Relaxed structures: ZnO/Mg0.0625Cd0.25Zn0.6875O on ZnO(0001)

Each layer is strained to the substrate's lattice, and an alloy is one quasirandom cell.

A superlattice of the two layers (Cd6MgO48Zn41), relaxed in r2SCAN:
96
Lattice="6.456 0 0 -3.228 5.5911 0 0 0 32.1872" pbc="T T T"
O -0.016 1.894 0.518
O 3.214 1.902 0.538
O -1.628 4.68 0.829
O 1.606 4.68 0.803
Zn 1.595 1.006 1.271
Zn 4.83 1 1.269
Zn -0.007 3.7 1.345
Zn 3.213 3.706 1.371
O 1.605 0.985 3.245
O 4.833 0.982 3.243
O -0.005 3.744 3.303
O 3.22 3.745 3.322
Zn -0.01 1.884 3.94
Zn 3.22 1.88 3.943
Zn -1.617 4.709 3.903
Zn 1.604 4.709 3.908
O -0.002 1.888 5.898
O 3.226 1.886 5.9
O -1.614 4.696 5.875
O 1.611 4.696 5.877
Zn 1.612 0.958 6.55
Zn -0.002 3.762 6.523
Zn 3.227 3.762 6.519
Zn 4.841 0.958 6.551
O 1.617 0.944 8.511
O 4.845 0.944 8.511
O 0.003 3.742 8.49
O 3.231 3.742 8.487
Zn 0.004 1.883 9.148
Zn 3.232 1.883 9.147
Zn -1.611 4.667 9.149
Zn 1.618 4.666 9.148
O 0.008 1.859 11.111
O 3.236 1.86 11.111
O -1.606 4.645 11.114
O 1.622 4.645 11.113
Zn 1.622 0.921 11.747
Zn 4.85 0.92 11.748
Zn 0.009 3.718 11.772
Zn 3.236 3.718 11.775
O 1.619 0.912 13.71
O 4.848 0.912 13.711
O 0.008 3.708 13.736
O 3.232 3.708 13.739
Zn 0.006 1.835 14.371
Zn 3.234 1.833 14.367
Zn -1.606 4.649 14.374
Zn 1.619 4.651 14.383
O 0.005 1.825 16.333
O 3.233 1.819 16.328
O -1.608 4.655 16.338
O 1.616 4.662 16.352
Zn 3.233 3.695 16.933
Zn 1.618 0.918 17.017
Zn 4.847 0.93 17.031
Zn 0.002 3.697 16.953
O -0.005 3.587 18.885
O 3.236 3.579 18.863
O 1.62 0.989 18.984
O 4.852 1.022 19.009
Zn 0.024 1.844 19.707
Zn 3.219 1.844 19.7
Cd 1.625 4.612 19.822
Cd -1.623 4.599 19.855
O 0.136 1.928 21.701
O 3.119 1.942 21.684
O 1.635 4.534 21.981
O -1.625 4.65 22.032
Mg 1.64 0.958 22.474
Cd 4.847 1.007 22.575
Zn -0.002 3.691 22.576
Zn 3.238 3.67 22.637
O 1.743 0.883 24.429
O 0.002 3.811 24.537
O 3.236 3.699 24.632
O 4.753 0.867 24.726
Zn -1.601 4.681 25.23
Zn 3.198 1.844 25.326
Zn 1.613 4.617 25.301
Cd 0.079 1.841 25.411
O -1.629 4.678 27.238
O 3.187 1.829 27.291
O 1.586 4.646 27.292
O -0.022 1.83 27.549
Zn 3.221 3.71 27.893
Zn 4.778 0.902 28.019
Zn -0.037 3.746 27.97
Zn 1.622 0.901 28.061
O 3.216 3.594 29.834
O -0.034 3.636 29.905
O 1.6 1.026 30.021
O 4.802 1.027 29.992
Zn -0.033 1.866 30.679
Zn 3.207 1.869 30.721
Cd 1.617 4.633 30.825
Cd -1.664 4.633 30.86
